Relaxed crystal structures

Pt8Pb (P-31m), relaxed in r2SCAN:
{"group": "P-31m", "cell": {"a": 4.907, "c": 6.932}, "sites": [["Pt", "2c", "1/3", "2/3", 0], ["Pt", "6k", 0.3354, 0, 0.336], ["Pb", "1a", 0, 0, 0]]}

Pt8Sn (P-31m), relaxed in r2SCAN:
{"group": "P-31m", "cell": {"a": 4.879, "c": 6.86}, "sites": [["Pt", "2c", "1/3", "2/3", 0], ["Pt", "6k", 0.3322, 0, 0.3331], ["Sn", "1a", 0, 0, 0]]}

Pt8Pb (R-3m), relaxed in r2SCAN:
{"group": "R-3m", "cell": {"a": 5.64, "c": 63.212}, "sites": [["Pt", "3a", 0, 0, 0], ["Pt", "9e", 0.5, 0, 0], ["Pt", "6c", 0, 0, 0.3694], ["Pt", "18h", 0.5014, 0.4986, 0.3688], ["Pb", "6c", 0, 0, 0.7394], ["Pt", "18h", 0.4995, 0.5005, 0.7393], ["Pt", "6c", 0, 0, 0.4425], ["Pt", "18h", 0.5007, 0.4993, 0.4436], ["Pb", "6c", 0, 0, 0.1491], ["Pt", "18h", 0.4975, 0.5025, 0.1467]]}

Pt8Pb (P-3m1), no spin, relaxed in r2SCAN:
{"group": "P-3m1", "cell": {"a": 5.657, "c": 20.919}, "sites": [["Pt", "1a", 0, 0, 0], ["Pt", "3e", 0.5, 0, 0], ["Pt", "2d", "1/3", "2/3", 0.1088], ["Pt", "6i", 0.8351, 0.1649, 0.107], ["Pb", "2d", "2/3", "1/3", 0.218], ["Pt", "6i", 0.1669, 0.8331, 0.2178], ["Pt", "2c", 0, 0, 0.3267], ["Pt", "6i", 0.4991, 0.5009, 0.3299], ["Pb", "2d", "1/3", "2/3", 0.4475], ["Pt", "6i", 0.8361, 0.1639, 0.4397]]}

Pt8Sb (P-3m1), relaxed in r2SCAN:
{"group": "P-3m1", "cell": {"a": 5.616, "c": 20.891}, "sites": [["Pt", "1a", 0, 0, 0], ["Pt", "3e", 0.5, 0, 0], ["Pt", "2d", "1/3", "2/3", 0.1094], ["Pt", "6i", 0.8344, 0.1656, 0.1091], ["Sb", "2d", "2/3", "1/3", 0.2141], ["Pt", "6i", 0.1671, 0.8329, 0.221], ["Pt", "2c", 0, 0, 0.3301], ["Pt", "6i", 0.5005, 0.4995, 0.3316], ["Sb", "2d", "1/3", "2/3", 0.4448], ["Pt", "6i", 0.8342, 0.1658, 0.4426]]}

NaPt8 (P-3m1), relaxed in r2SCAN:
{"group": "P-3m1", "cell": {"a": 5.552, "c": 20.606}, "sites": [["Pt", "1a", 0, 0, 0], ["Pt", "3e", 0.5, 0, 0], ["Pt", "2d", "1/3", "2/3", 0.1138], ["Pt", "6i", 0.8336, 0.1664, 0.1114], ["Na", "2d", "2/3", "1/3", 0.2235], ["Pt", "6i", 0.167, 0.833, 0.2229], ["Pt", "2c", 0, 0, 0.3314], ["Pt", "6i", 0.4998, 0.5002, 0.3345], ["Na", "2d", "1/3", "2/3", 0.4452], ["Pt", "6i", 0.8343, 0.1657, 0.4441]]}

NaPt8 (P-3m1), relaxed in PBEsol:
{"group": "P-3m1", "cell": {"a": 5.524, "c": 20.472}, "sites": [["Pt", "1a", 0, 0, 0], ["Pt", "3e", 0.5, 0, 0], ["Pt", "2d", "1/3", "2/3", 0.1136], ["Pt", "6i", 0.8337, 0.1663, 0.1113], ["Na", "2d", "2/3", "1/3", 0.2232], ["Pt", "6i", 0.1669, 0.8331, 0.2228], ["Pt", "2c", 0, 0, 0.3316], ["Pt", "6i", 0.4998, 0.5002, 0.3343], ["Na", "2d", "1/3", "2/3", 0.4451], ["Pt", "6i", 0.8344, 0.1656, 0.4439]]}

NaPt8 (P3m1), relaxed in r2SCAN:
{"group": "P3m1", "cell": {"a": 5.553, "c": 20.586}, "sites": [["Na", "1a", 0, 0, 0.001], ["Pt", "3d", 0.4998, 0.5002, 0.0012], ["Pt", "1b", "1/3", "2/3", 0.1124], ["Pt", "3d", 0.8335, 0.1665, 0.1111], ["Na", "1c", "2/3", "1/3", 0.2226], ["Pt", "3d", 0.1671, 0.8329, 0.2219], ["Pt", "1a", 0, 0, 0.3307], ["Pt", "3d", 0.4997, 0.5003, 0.334], ["Na", "1b", "1/3", "2/3", 0.4445], ["Pt", "3d", 0.8342, 0.1658, 0.4437], ["Na", "1c", "2/3", "1/3", 0.5543], ["Pt", "3d", 0.1659, 0.8341, 0.5551], ["Pt", "1a", 0, 0, 0.6673], ["Pt", "3d", 0.4998, 0.5002, 0.6655], ["Pt", "1b", "1/3", "2/3", 0.7778], ["Pt", "3d", 0.833, 0.167, 0.7783], ["Pt", "1c", "2/3", "1/3", 0.8908], ["Pt", "3d", 0.1671, 0.8329, 0.8902]]}

NaPt8 (C2/m), relaxed in r2SCAN:
{"group": "C2/m", "cell": {"a": 9.626, "b": 5.554, "c": 21.139, "beta": 103.13}, "sites": [["Na", "4i", 0.3059, 0, 0.9452], ["Pt", "4i", 0.8065, 0, 0.9441], ["Pt", "8j", 0.5547, 0.2517, 0.9439], ["Pt", "4i", 0.9159, 0, 0.8313], ["Pt", "4i", 0.417, 0, 0.8344], ["Pt", "8j", 0.6672, 0.2501, 0.8344], ["Na", "4i", 0.5279, 0, 0.7232], ["Pt", "4i", 0.0279, 0, 0.7224], ["Pt", "8j", 0.7777, 0.2502, 0.7231], ["Pt", "4i", 0.1401, 0, 0.6144], ["Pt", "4i", 0.6399, 0, 0.6114], ["Pt", "8j", 0.389, 0.2517, 0.6116], ["Pt", "4i", 0.2513, 0, 0.5037], ["Pt", "4h", 0, 0.2496, 0.5]]}

Pt8Hg (P-3m1), relaxed in r2SCAN:
{"group": "P-3m1", "cell": {"a": 5.622, "c": 20.706}, "sites": [["Pt", "1a", 0, 0, 0], ["Pt", "3e", 0.5, 0, 0], ["Pt", "2d", "1/3", "2/3", 0.1112], ["Pt", "6i", 0.8347, 0.1653, 0.1087], ["Hg", "2d", "2/3", "1/3", 0.2198], ["Pt", "6i", 0.1667, 0.8333, 0.2205], ["Pt", "2c", 0, 0, 0.3298], ["Pt", "6i", 0.4992, 0.5008, 0.3321], ["Hg", "2d", "1/3", "2/3", 0.4478], ["Pt", "6i", 0.8359, 0.1641, 0.4413]]}

NaPt8 (C2/m), relaxed in r2SCAN:
{"group": "C2/m", "cell": {"a": 9.628, "b": 5.561, "c": 20.565, "beta": 89.6}, "sites": [["Na", "4i", 0.5762, 0, 0.9451], ["Pt", "4i", 0.0795, 0, 0.9462], ["Pt", "8j", 0.8259, 0.2475, 0.9434], ["Pt", "4i", 0.2438, 0, 0.8343], ["Pt", "4i", 0.7426, 0, 0.8312], ["Pt", "8j", 0.9934, 0.2491, 0.8337], ["Na", "4i", 0.9121, 0, 0.7225], ["Pt", "4i", 0.412, 0, 0.7227], ["Pt", "8j", 0.1618, 0.2485, 0.7229], ["Pt", "4i", 0.5807, 0, 0.6137], ["Pt", "4i", 0.0823, 0, 0.6115], ["Pt", "8j", 0.8312, 0.2518, 0.6117], ["Pt", "4i", 0.2505, 0, 0.4964], ["Pt", "4h", 0, 0.2498, 0.5]]}
